Relaxed structures from a DFT study of the intrinsic stacking fault on (111) in a random zinc-blende In0.5Al0.5P alloy

They can include metastable forms and reference structures, such as a clean host or a free molecule. Learned potentials proposed many of the starting structures, and made any amorphous part.

The alloy (36 Al, 36 In and 72 P atoms), relaxed in r2SCAN:
144
Lattice="12.0591 -6.9623 0 0 13.9247 0 2.0099 1.1604 19.715" pbc="T T T"
Al 12.052 -2.316 0.401
Al 10.065 1.134 0.422
In 1.957 1.252 0.404
In 6.061 1.255 0.424
In 11.996 4.635 0.376
Al 4.023 4.695 0.39
Al 8.017 4.692 0.399
In 6.045 8.035 0.418
Al 2.003 8.057 0.426
Al 10.063 8.149 0.358
In 4 11.525 0.411
In 8.153 -2.357 0.451
P 11.953 -2.377 2.792
P 10.026 1.019 2.789
P 4.149 4.61 2.793
P 7.937 4.735 2.782
P 2.162 8.165 2.801
P 10.043 8.254 2.764
P 12.029 4.67 2.886
P 4.014 11.448 2.924
P 8.148 -2.411 2.993
P 5.901 1.204 2.951
P 1.967 1.309 2.962
P 6.07 8.113 2.988
Al 11.991 -4.601 3.649
In 2.016 5.758 3.586
In 6.032 -1.211 3.717
Al 10.067 -1.192 3.674
In 12.069 2.273 3.68
Al 3.981 2.384 3.671
In 8.041 2.351 3.711
Al 6.038 5.821 3.687
In 9.999 5.888 3.731
Al 4.085 9.239 3.74
Al 8.079 9.247 3.709
In 2.028 12.787 3.763
P 11.903 -4.688 6.037
P 3.981 2.325 6.049
P 10.038 -1.002 6.06
P 1.98 5.813 6.112
P 6.175 5.847 6.092
P 8.088 9.166 6.109
P 4.144 9.317 6.149
P 5.908 -1.246 6.235
P 11.961 2.383 6.227
P 8.159 2.41 6.267
P 10.088 5.809 6.303
P 1.996 12.589 6.298
Al 6.093 8.118 6.882
In 8.063 -2.336 6.985
In 11.999 -2.326 7.034
In 1.926 1.125 6.979
In 6.038 1.161 6.981
Al 10.073 1.185 7.007
Al 12.042 4.605 7.04
In 4.061 4.689 6.959
Al 8.092 4.687 6.98
Al 10.042 8.101 6.958
In 2.018 8.168 7.009
Al 4.006 11.554 7.053
P 6.067 8.183 9.263
P 10.163 8.222 9.339
P 10.18 1.05 9.403
P 12.176 4.503 9.432
P 8.048 4.637 9.355
P 8.074 -2.147 9.534
P 5.988 1.043 9.513
P 1.844 1.097 9.53
P 3.871 4.709 9.492
P 1.93 8.051 9.55
P 4.013 11.721 9.459
P 12.047 -2.337 9.611
In 8.084 2.252 10.239
In 10.13 5.828 10.223
Al 1.974 12.745 10.236
Al 12.036 -4.626 10.303
Al 6.025 -1.185 10.3
Al 10.089 -1.158 10.336
Al 12.055 2.248 10.252
In 3.945 2.306 10.291
Al 1.948 5.815 10.332
In 6.006 5.85 10.251
In 4.023 9.298 10.277
In 8.089 9.351 10.273
P 12.028 2.154 12.635
P 1.871 12.801 12.617
P 11.942 -4.675 12.69
P 6.11 -1.264 12.704
P 10.08 -1.184 12.744
P 2.024 5.935 12.723
P 8.017 2.175 12.77
P 3.991 2.337 12.798
P 5.97 5.907 12.781
P 10.128 5.867 12.768
P 4.163 9.235 12.817
P 8.086 9.427 12.823
In 3.999 -0.066 13.534
Al 8.061 -0.089 13.49
Al 12.056 -0.054 13.516
Al 12.05 7.011 13.535
In 1.988 10.402 13.478
Al 10.088 -3.457 13.556
In 1.935 3.536 13.604
In 6.041 3.522 13.634
In 10.05 3.455 13.555
Al 4.021 6.984 13.584
Al 6.078 10.423 13.562
In 8.062 7.041 13.666
P 12.069 -0.162 15.909
P 7.995 -0.039 15.852
P 12.069 7.106 15.942
P 6.035 10.278 15.933
P 10.224 -3.558 15.955
P 4.134 6.9 15.976
P 1.909 10.402 16.001
P 3.862 0.046 16.068
P 9.879 3.564 16.077
P 2.067 3.522 16.156
P 6.029 3.66 16.176
P 8.089 7.022 16.214
In 8.097 -2.405 16.752
Al 12.113 -2.369 16.823
In 10.047 1.129 16.796
Al 1.95 1.233 16.829
In 5.993 1.199 16.813
Al 6.036 8.071 16.849
Al 10.115 8.147 16.839
In 4.004 11.544 16.81
Al 4.028 4.707 16.896
Al 8.007 4.747 16.92
In 11.977 4.722 16.876
In 2.029 8.034 16.876
P 13.966 -5.747 19.208
P 12.205 -2.378 19.215
P 10.194 8.082 19.243
P 8.103 -2.355 19.276
P 6.024 1.161 19.334
P 10.155 1.195 19.335
P 4.028 4.83 19.291
P 8.029 4.828 19.292
P 5.919 8.08 19.253
P 3.97 11.43 19.326
P 11.9 4.563 19.418
P 1.998 8.106 19.446

The alloy (36 Al, 36 In and 72 P atoms), relaxed in r2SCAN:
144
Lattice="12.0591 -6.9623 0 0 13.9247 0 -2.0099 1.1604 19.7165" pbc="T T T"
Al 10.064 -5.773 0.372
In 8.142 -2.356 0.421
Al 10.064 1.142 0.443
In 1.97 1.26 0.409
In 6.047 1.257 0.39
In 11.994 4.626 0.354
Al 0.005 4.652 0.412
Al 4.018 4.694 0.396
Al 8.004 4.694 0.39
Al 1.997 8.046 0.418
In 6.04 8.02 0.407
In 4.01 11.52 0.449
P 10.043 -5.67 2.785
P 10.032 1.033 2.821
P -0.074 4.595 2.806
P 4.148 4.607 2.805
P 7.912 4.734 2.768
P 2.158 8.147 2.788
P 5.881 1.206 2.906
P -0.032 11.619 2.858
P 8.137 -2.41 2.954
P 1.995 1.33 2.969
P 6.063 8.088 2.973
P 4.037 11.447 2.974
Al 10.06 -1.212 3.634
Al -0.051 2.365 3.649
In 6.062 -1.174 3.731
In 2.013 -1.127 3.716
Al 4.012 2.396 3.718
In 7.999 2.35 3.684
In 2.046 5.766 3.658
Al 6.025 5.808 3.72
In 9.988 5.86 3.692
In 0.04 9.242 3.709
Al 4.079 9.206 3.723
Al 8.048 9.255 3.675
P 10.038 -1.133 6.002
P -0.055 2.312 6.031
P 4.121 2.416 6.13
P 4.057 9.162 6.122
P 7.915 9.224 6.055
P 7.948 2.395 6.232
P 10.022 5.624 6.24
P 6.076 5.784 6.154
P 2.153 5.856 6.214
P 1.884 12.687 6.233
P 6.012 -1.008 6.251
P 0.135 9.322 6.27
In 0.012 4.679 6.949
Al 4.095 4.67 6.943
Al 6.027 8.071 6.908
In 8.037 -2.329 7.036
In 2.025 1.177 6.954
Al 6.031 1.229 7.008
In 10.049 1.189 7.013
Al 8.016 4.618 7.016
Al 2.086 8.125 6.955
In 9.976 8.06 6.995
In 4.009 11.572 7.032
Al -0.027 11.58 7.058
P 4.05 4.631 9.326
P 2.054 8.189 9.319
P 6.146 8.21 9.304
P 6.151 1.077 9.405
P 8.157 4.514 9.413
P 1.977 1.053 9.492
P -0.161 4.708 9.485
P 9.891 8.055 9.538
P -0.015 11.737 9.465
P 8.041 -2.339 9.614
P 4.042 -2.154 9.569
P 9.958 1.079 9.553
In 4.061 2.264 10.25
Al 8.033 2.26 10.248
In 1.994 5.83 10.232
In 6.115 5.829 10.221
Al 10.007 5.785 10.246
Al 6.072 -1.148 10.317
In -0.068 2.307 10.287
In -0.011 9.306 10.277
In 4.091 9.343 10.293
Al 8.014 9.292 10.29
Al 1.998 12.752 10.307
Al 9.987 -1.151 10.351
P 8.01 2.159 12.634
P 9.903 5.835 12.625
P 6.063 -1.18 12.733
P 10.064 -1.027 12.735
P 7.917 9.247 12.682
P 2.083 12.668 12.709
P 3.991 2.177 12.775
P -0.031 2.335 12.794
P 1.949 5.898 12.768
P 6.105 5.869 12.764
P 0.137 9.238 12.817
P 4.072 9.427 12.837
Al 4.043 -0.088 13.489
Al 8.034 -0.05 13.515
In 10.027 3.44 13.491
Al 8.026 7.013 13.538
In -0.029 13.859 13.539
Al 6.072 -3.451 13.559
In 9.971 -3.431 13.6
In 2.015 3.521 13.64
In 6.029 3.457 13.55
Al 0.005 6.983 13.58
Al 2.055 10.425 13.556
In 4.036 7.037 13.663
P 8.051 -0.161 15.91
P 3.983 -0.038 15.852
P 8.052 7.108 15.945
P 2.016 10.276 15.928
P 6.21 -3.553 15.959
P 9.954 3.443 16.014
P 0.117 6.899 15.972
P 5.859 3.567 16.072
P -0.162 13.968 16.072
P 10.109 -3.441 16.154
P 2.009 3.655 16.18
P 4.073 7.024 16.209
In 4.075 11.519 16.749
Al 9.99 -5.726 16.84
Al 8.101 -2.367 16.83
In 6.034 1.135 16.796
In 1.973 1.19 16.809
Al 2.017 8.068 16.845
Al 6.099 8.149 16.837
In -0.006 11.544 16.82
In 10.069 1.071 16.877
Al 0.01 4.707 16.894
In 7.955 4.722 16.877
Al 3.985 4.75 16.913
P 9.951 -5.742 19.221
P 8.192 -2.376 19.225
P 1.893 8.073 19.247
P 6.178 8.085 19.241
P 1.996 1.145 19.329
P 6.136 1.204 19.336
P 0.009 4.832 19.288
P 3.999 4.833 19.281
P -0.039 11.427 19.338
P 4.072 11.56 19.273
P 10.027 1.144 19.447
P 7.869 4.562 19.418

The alloy (36 Al, 36 In and 72 P atoms), relaxed in r2SCAN:
144
Lattice="12.0591 -6.9623 0 0 13.9247 0 0 -2.3208 19.7132" pbc="T T T"
Al 10.063 -5.768 0.355
In 8.149 -2.349 0.418
Al 10.057 1.134 0.433
In 1.969 1.264 0.4
In 6.055 1.255 0.421
In 12 4.621 0.394
Al -0.001 4.661 0.419
Al 4.011 4.694 0.389
Al 8.004 4.679 0.384
Al 1.995 8.042 0.398
In 6.049 8.025 0.426
In 4.02 11.528 0.456
P 10.041 -5.644 2.758
P 11.974 -2.344 2.822
P 10.017 1.016 2.807
P 4.134 4.612 2.794
P 7.912 4.712 2.758
P 2.149 8.137 2.759
P 8.145 -2.391 2.948
P 5.902 1.205 2.946
P 12.029 4.646 2.909
P 4.046 -2.466 2.982
P 1.995 1.341 2.955
P 6.072 8.103 3.002
Al 12.008 -4.583 3.625
In 9.969 5.893 3.643
Al 8.067 -4.636 3.687
Al 10.051 -1.2 3.687
In 2.025 -1.107 3.725
In 8.03 2.344 3.738
Al 4.015 2.4 3.706
In 2.042 5.775 3.68
Al 6.023 5.798 3.684
In 0.025 9.194 3.693
Al 4.05 9.205 3.695
In 6.077 -1.184 3.777
P 12.01 -4.622 5.996
P 8.021 -4.498 6.073
P 9.956 -1.09 6.089
P 4.162 2.399 6.109
P 6.066 5.683 6.091
P 3.886 9.177 6.069
P 1.982 -1.16 6.245
P 12.051 2.121 6.246
P 2.134 5.836 6.244
P 9.898 5.765 6.176
P 6.143 -1.079 6.317
P 8.1 2.325 6.31
Al 4.092 4.648 6.922
In 4.052 -2.386 6.998
Al 8.085 -2.289 6.974
In 12.034 -2.285 6.974
Al 10.048 1.101 7.015
Al 6.084 1.214 6.977
In 2.027 1.259 6.958
Al 8.012 4.616 6.979
In 11.969 4.558 7.021
Al 2.009 8.089 7.035
In 6.02 8.107 6.955
In 10.004 -5.775 7.056
P 4.064 4.705 9.293
P 8.188 -2.427 9.378
P 10.173 1.011 9.413
P 6.035 1.158 9.354
P 8.137 4.735 9.357
P 2.012 8.257 9.444
P 3.991 -2.462 9.527
P 11.969 -2.397 9.523
P 1.849 1.247 9.494
P 6.055 8.3 9.512
P 10.044 -5.81 9.625
P 11.886 4.559 9.563
In 6.087 -1.234 10.222
In 8.125 2.336 10.22
Al 12.025 2.288 10.246
Al 8.077 -4.633 10.319
Al 11.994 -4.618 10.349
In 1.939 -1.174 10.262
Al 10.05 -1.236 10.251
In 3.994 2.367 10.26
In 2.001 5.824 10.254
Al 10.019 5.815 10.304
In 6.078 5.883 10.291
Al 4.019 9.248 10.321
P 10.021 -1.328 12.633
P 11.919 2.345 12.624
P 8.065 -4.665 12.732
P 0.014 2.456 12.733
P 9.929 5.769 12.693
P 4.098 9.174 12.717
P 6.01 -1.309 12.758
P 1.982 -1.145 12.776
P 3.96 2.421 12.787
P 8.123 2.382 12.764
P 2.148 5.754 12.801
P 6.075 5.951 12.835
Al 6.051 -3.57 13.489
Al 10.04 -3.536 13.511
In 12.04 -0.047 13.49
Al 10.042 3.529 13.536
In 1.985 10.381 13.531
In 11.989 -6.913 13.598
In 4.031 0.033 13.629
In 8.04 -0.028 13.55
Al 2.012 3.506 13.582
Al 4.06 6.937 13.566
Al 8.079 6.991 13.561
In 6.056 3.558 13.659
P 10.055 -3.641 15.902
P 5.987 -3.519 15.851
P 10.062 3.627 15.945
P 4.02 6.796 15.935
P 11.966 -0.037 16.012
P 2.124 3.424 15.972
P 8.216 6.891 15.961
P 7.87 0.089 16.071
P 1.852 10.493 16.067
P 0.059 0.039 16.153
P 4.015 0.176 16.171
P 6.083 3.542 16.207
Al 10.11 -5.846 16.823
In 3.984 -2.285 16.814
In 8.037 -2.344 16.788
Al 4.03 4.588 16.845
Al 8.107 4.667 16.838
Al 12.001 4.714 16.841
In 6.082 8.038 16.752
In 2 8.071 16.825
Al 2.016 1.229 16.888
In 9.969 1.242 16.878
Al 5.992 1.266 16.91
In 0.013 4.552 16.868
P 10.205 -5.852 19.215
P 3.913 4.594 19.245
P 8.187 4.596 19.242
P 11.961 4.691 19.225
P 4.014 -2.33 19.335
P 8.141 -2.276 19.324
P 6.004 1.342 19.28
P 2.011 1.355 19.283
P 1.977 7.953 19.345
P 6.088 8.079 19.277
P 12.033 -2.337 19.434
P 9.89 1.078 19.42

The alloy (36 Al, 36 In and 72 P atoms), relaxed in r2SCAN:
144
Lattice="12.0591 -6.9623 0 0 13.9247 0 -2.0099 1.1604 19.7136" pbc="T T T"
Al 10.069 -5.774 0.356
In 8.152 -2.366 0.426
Al 10.064 1.138 0.44
In 1.972 1.262 0.404
In 6.062 1.255 0.394
In 11.996 4.638 0.374
Al -0.005 4.653 0.421
Al 4.018 4.695 0.391
Al 7.999 4.688 0.405
In 6.034 8.021 0.426
Al 1.99 8.058 0.413
In 4.019 11.521 0.445
P 10.05 -5.667 2.761
P 10.031 1.026 2.815
P -0.097 4.599 2.824
P 4.14 4.612 2.796
P 7.898 4.721 2.786
P 2.133 8.172 2.781
P 5.91 1.208 2.912
P -0.031 11.652 2.881
P 8.148 -2.431 2.959
P 1.996 1.338 2.965
P 6.041 8.095 2.999
P 4.05 11.456 2.968
In 2.032 5.781 3.612
In 6.086 -1.179 3.717
Al 10.041 -1.202 3.665
In 2.04 -1.109 3.713
In 8.028 2.34 3.722
Al -0.053 2.36 3.652
Al 4.025 2.391 3.683
Al 6.009 5.81 3.723
In 9.964 5.878 3.679
Al 4.047 9.222 3.73
Al 8.057 9.228 3.669
In 0.011 9.265 3.701
P 9.947 -1.073 6.041
P -0.025 2.302 6.03
P 8.038 9.105 6.038
P 4.185 2.38 6.064
P 2.098 5.902 6.145
P 3.903 9.215 6.123
P 6.192 -1.121 6.233
P 9.892 5.728 6.223
P 6.026 5.784 6.15
P 2.043 12.66 6.225
P 8.066 2.331 6.281
P -0.044 9.458 6.254
In 2.057 3.489 6.887
Al 4.058 6.967 6.926
In 9.985 -3.457 6.961
In 4.083 0.004 7.027
Al 8.078 0.045 7.024
Al 6.089 3.505 6.96
Al 9.993 3.505 7.047
Al 7.997 6.926 6.961
In -0.034 7.018 6.96
Al 2.004 10.426 6.981
In 6.036 10.383 6.964
In -0.047 13.86 7.02
P 4.048 6.987 9.308
P 8.032 -0.001 9.443
P 2.015 3.43 9.413
P 6.132 3.414 9.353
P 9.907 3.554 9.447
P 8.172 7.091 9.352
P 2.007 10.519 9.363
P 6.173 -3.425 9.511
P 9.929 -3.388 9.526
P -0.162 6.907 9.483
P 4.049 -0.19 9.568
P 0.007 13.772 9.573
Al 8.033 2.272 10.211
In 1.993 5.815 10.25
In 6.122 5.825 10.218
Al 9.998 5.816 10.236
Al 8.054 -4.625 10.284
Al 6.097 -1.182 10.306
Al 9.967 -1.13 10.31
In 4.063 2.246 10.281
In -0.06 2.297 10.279
In -0.045 9.314 10.275
In 4.06 9.338 10.29
Al 2.025 12.696 10.305
P 8.012 2.153 12.61
P 9.891 5.85 12.624
P 6.079 -1.2 12.728
P 10.057 -1.023 12.708
P 7.941 9.243 12.683
P 2.096 12.651 12.714
P 3.994 2.173 12.806
P -0.019 2.337 12.792
P 1.948 5.902 12.786
P 6.108 5.867 12.767
P 0.121 9.251 12.82
P 4.062 9.432 12.838
Al 6.081 -3.465 13.55
Al 4.055 -0.103 13.485
Al 8.037 -0.052 13.506
In 10.01 3.452 13.491
Al 8.025 7.016 13.548
In -0.023 13.858 13.527
In 9.984 -3.425 13.597
In 6.04 3.455 13.553
Al -0.006 6.99 13.569
Al 2.048 10.42 13.569
In 2.018 3.526 13.656
In 4.038 7.041 13.663
P 3.985 -0.047 15.85
P 8.051 -0.16 15.9
P 2.009 10.276 15.937
P 6.211 -3.561 15.953
P 9.946 3.447 16.016
P 0.11 6.902 15.965
P 8.048 7.109 15.953
P 10.111 -3.437 16.149
P 5.863 3.565 16.076
P -0.158 13.972 16.062
P 2.006 3.656 16.192
P 4.069 7.025 16.21
In 4.077 11.511 16.749
Al 9.993 -5.725 16.83
Al 8.1 -2.367 16.818
In 6.033 1.129 16.793
In 1.978 1.187 16.809
Al 2.011 8.068 16.846
Al 6.094 8.148 16.847
In -0.013 11.551 16.82
In 10.065 1.072 16.874
Al 0.005 4.713 16.897
Al 3.987 4.75 16.911
In 7.953 4.725 16.892
P 9.957 -5.742 19.209
P 8.197 -2.378 19.211
P 1.89 8.076 19.248
P 2.005 1.147 19.331
P 6.142 1.193 19.332
P 0.003 4.837 19.292
P 4.001 4.829 19.279
P 6.173 8.081 19.252
P -0.041 11.439 19.337
P 4.08 11.554 19.273
P 10.027 1.143 19.444
P 7.873 4.565 19.434

The alloy (36 Al, 36 In and 72 P atoms), relaxed in r2SCAN:
144
Lattice="12.0591 -6.9623 0 0 13.9247 0 0 -2.3208 19.7112" pbc="T T T"
Al 10.067 -5.774 0.349
In 8.156 -2.365 0.434
Al 10.061 1.138 0.444
In 1.972 1.253 0.407
In 6.063 1.256 0.415
In 11.998 4.639 0.373
Al -0.001 4.655 0.41
Al 4.013 4.7 0.386
Al 7.996 4.686 0.403
In 6.036 8.026 0.422
Al 1.991 8.054 0.407
In 4.016 11.528 0.461
P 10.051 -5.669 2.749
P 11.973 -2.364 2.81
P 10.029 1.02 2.82
P 4.136 4.619 2.79
P 7.893 4.719 2.784
P 2.139 8.157 2.772
P 5.913 1.2 2.937
P 12.027 4.68 2.882
P 4.044 -2.465 2.987
P 8.16 -2.434 2.97
P 1.999 1.313 2.968
P 6.047 8.1 2.993
Al 12.013 -4.603 3.619
In 2.03 5.777 3.636
Al 8.064 -4.701 3.674
In 6.092 -1.195 3.74
Al 10.061 -1.21 3.671
In 8.032 2.344 3.738
Al 4.017 2.4 3.668
Al 6.006 5.818 3.715
In 9.962 5.879 3.664
In 0.021 9.249 3.685
Al 4.046 9.217 3.718
In 2.024 -1.13 3.763
P 8.047 -4.827 6.047
P 12.037 -4.649 5.982
P 4.166 2.419 6.041
P 9.982 -1.091 6.051
P 6.019 5.804 6.14
P 3.891 9.201 6.102
P 12.032 2.477 6.229
P 9.891 5.737 6.204
P 2.087 5.899 6.177
P 2.017 -1.285 6.292
P 6.198 -1.15 6.262
P 8.074 2.346 6.304
In 2.026 3.483 6.915
Al 6.076 3.532 6.937
Al 4.05 6.97 6.938
In 11.981 -6.978 7.016
In 6.02 -3.594 6.974
In 10.007 -3.483 6.974
In 4.082 0.039 6.952
Al 8.108 0.035 6.989
In 12.029 0.066 7.03
Al 10.041 3.52 7.012
Al 7.996 6.917 6.97
Al 2.007 10.376 7.026
P 6.041 3.517 9.317
P 4.012 7.044 9.327
P 8.176 -0.068 9.376
P 1.837 3.424 9.447
P 10.2 3.619 9.392
P 8.169 7.038 9.371
P 2.03 10.272 9.432
P 6.048 -3.695 9.529
P 10.013 -3.479 9.545
P 4.037 -0.01 9.468
P 11.938 -6.855 9.567
P 11.91 0.064 9.578
In 6.088 -1.25 10.248
In 1.958 -1.212 10.236
In 8.129 2.352 10.214
Al 12.037 2.351 10.247
Al 8.078 -4.688 10.307
Al 11.979 -4.603 10.332
Al 10.033 -1.211 10.292
In 3.987 2.369 10.287
In 1.985 5.82 10.276
Al 10.038 5.845 10.259
In 6.079 5.883 10.252
Al 4.023 9.213 10.275
P 11.919 2.386 12.63
P 8.078 -4.692 12.728
P 10.018 -1.326 12.673
P 0.014 2.465 12.725
P 9.93 5.774 12.664
P 4.097 9.174 12.689
P 6.008 -1.318 12.782
P 1.988 -1.156 12.759
P 3.955 2.427 12.813
P 8.117 2.387 12.765
P 2.141 5.765 12.822
P 6.074 5.96 12.808
Al 6.058 -3.588 13.477
Al 10.04 -3.544 13.517
In 12.035 -0.018 13.492
Al 10.034 3.545 13.534
In 1.998 10.383 13.542
In 11.993 -6.914 13.575
In 4.026 0.03 13.632
In 8.032 -0.021 13.566
Al 2.004 3.514 13.592
Al 4.063 6.944 13.556
Al 8.08 6.977 13.557
In 6.054 3.572 13.657
P 5.992 -3.529 15.843
P 10.055 -3.648 15.907
P 10.058 3.63 15.943
P 4.026 6.798 15.928
P 11.963 -0.028 16.017
P 2.117 3.422 15.98
P 8.216 6.88 15.957
P 0.062 0.038 16.133
P 7.868 0.085 16.086
P 1.859 10.49 16.071
P 4.014 0.171 16.173
P 6.08 3.544 16.205
Al 10.111 -5.854 16.816
In 8.038 -2.354 16.795
In 3.993 -2.29 16.814
Al 4.025 4.591 16.841
Al 8.104 4.664 16.844
Al 12.003 4.717 16.824
In 6.087 8.035 16.755
In 2.006 8.068 16.824
Al 2.015 1.225 16.89
In 9.964 1.246 16.886
Al 5.989 1.268 16.91
In 0.009 4.557 16.871
P 10.207 -5.858 19.207
P 3.903 4.6 19.24
P 8.181 4.598 19.247
P 11.965 4.701 19.203
P 4.021 -2.331 19.335
P 8.148 -2.287 19.335
P 2.014 1.348 19.286
P 6.005 1.347 19.28
P 1.974 7.959 19.341
P 6.088 8.082 19.28
P 12.033 -2.334 19.439
P 9.882 1.085 19.431

The alloy (36 Al, 36 In and 72 P atoms), relaxed in r2SCAN:
144
Lattice="12.0591 -6.9623 0 0 13.9247 0 2.0099 1.1604 19.7139" pbc="T T T"
In 8.153 -2.367 0.433
Al 12.054 -2.309 0.405
Al 10.061 1.136 0.438
In 1.972 1.255 0.397
In 6.06 1.259 0.405
In 11.992 4.638 0.374
Al 4.014 4.694 0.386
Al 7.998 4.686 0.413
In 6.032 8.028 0.431
Al 1.992 8.056 0.403
Al 10.065 8.148 0.357
In 4.015 11.52 0.452
P 11.963 -2.363 2.8
P 10.031 1.025 2.813
P 4.135 4.607 2.789
P 7.899 4.719 2.797
P 2.143 8.159 2.768
P 10.052 8.253 2.764
P 5.906 1.218 2.926
P 12.031 4.681 2.884
P 8.156 -2.428 2.969
P 2 1.319 2.954
P 6.043 8.102 3.006
P 4.052 11.449 2.975
Al 12.021 -4.598 3.616
In 2.024 5.769 3.604
In 6.084 -1.175 3.709
Al 10.056 -1.2 3.667
In 8.032 2.336 3.738
In 12.085 2.285 3.682
Al 4.006 2.392 3.692
Al 5.998 5.813 3.711
In 9.969 5.874 3.69
Al 4.039 9.215 3.741
Al 8.063 9.23 3.682
In 2.042 12.8 3.729
P 12.063 -4.638 5.979
P 9.977 -1.075 6.049
P 4.141 2.387 6.081
P 5.996 5.787 6.128
P 2.073 5.885 6.134
P 8.047 9.109 6.058
P 3.876 9.201 6.138
P 6.183 -1.119 6.222
P 12.032 2.462 6.225
P 9.903 5.725 6.24
P 2.041 12.643 6.247
P 8.065 2.32 6.303
In 10.031 -3.466 6.944
Al 6.067 3.508 6.921
Al 4.015 6.945 6.93
Al 7.973 6.906 6.934
In 6.013 10.38 6.932
In 4.079 0.007 7.038
Al 8.089 0.009 7.012
In 12.042 0.051 7.029
In 2.028 3.506 6.975
Al 10.034 3.478 7.016
In 12.025 6.948 6.977
Al 1.977 10.412 7.028
P 6.03 3.455 9.289
P 3.86 6.912 9.316
P 8.042 6.996 9.313
P 8.083 -0.199 9.414
P 10.163 3.418 9.396
P 1.873 10.503 9.436
P 10.194 -3.406 9.498
P 1.895 3.571 9.534
P 12.202 7.105 9.509
P 6.013 10.514 9.469
P 4.043 -0.14 9.585
P 12.031 -0.002 9.581
In 8.059 2.233 10.208
In 5.98 5.819 10.215
In 10.114 5.832 10.242
Al 12.074 -4.591 10.324
Al 6.069 -1.202 10.289
Al 10.082 -1.18 10.326
In 3.986 2.317 10.259
Al 12.059 2.286 10.257
Al 1.962 5.837 10.281
In 3.958 9.274 10.276
In 8.091 9.341 10.302
Al 1.988 12.765 10.264
P 12.038 2.168 12.645
P 1.869 12.805 12.646
P 11.96 -4.66 12.713
P 6.132 -1.261 12.702
P 10.081 -1.197 12.743
P 8.004 2.168 12.749
P 2.037 5.949 12.688
P 4.011 2.346 12.775
P 5.957 5.897 12.756
P 10.118 5.869 12.786
P 4.139 9.236 12.82
P 8.092 9.429 12.848
In 4.014 -0.057 13.522
Al 8.072 -0.089 13.494
Al 12.063 -0.053 13.492
In 10.039 3.451 13.547
Al 12.047 7.019 13.548
In 1.984 10.413 13.517
Al 6.072 10.424 13.549
Al 10.095 -3.458 13.575
In 6.047 3.525 13.643
In 1.961 3.551 13.592
Al 4.019 6.984 13.578
In 8.044 7.036 13.661
P 12.076 -0.165 15.89
P 8.008 -0.037 15.855
P 6.028 10.282 15.924
P 10.226 -3.557 15.971
P 4.136 6.9 15.969
P 12.066 7.11 15.954
P 1.913 10.412 16.034
P 3.869 0.054 16.058
P 2.077 3.527 16.145
P 9.878 3.56 16.072
P 6.031 3.658 16.181
P 8.086 7.024 16.208
In 8.091 -2.407 16.751
Al 12.122 -2.367 16.818
In 10.061 1.127 16.796
Al 1.955 1.237 16.826
In 6.001 1.194 16.813
Al 6.034 8.074 16.843
Al 10.111 8.146 16.85
In 4.014 11.559 16.822
Al 4.03 4.71 16.893
Al 8.008 4.75 16.914
In 11.967 4.725 16.888
In 2.027 8.032 16.87
P 13.972 -5.743 19.206
P 12.214 -2.38 19.21
P 5.912 8.078 19.245
P 8.097 -2.366 19.276
P 6.028 1.146 19.334
P 10.158 1.192 19.336
P 4.023 4.831 19.286
P 8.019 4.83 19.282
P 10.186 8.078 19.257
P 3.978 11.442 19.339
P 11.888 4.564 19.432
P 1.986 8.107 19.437
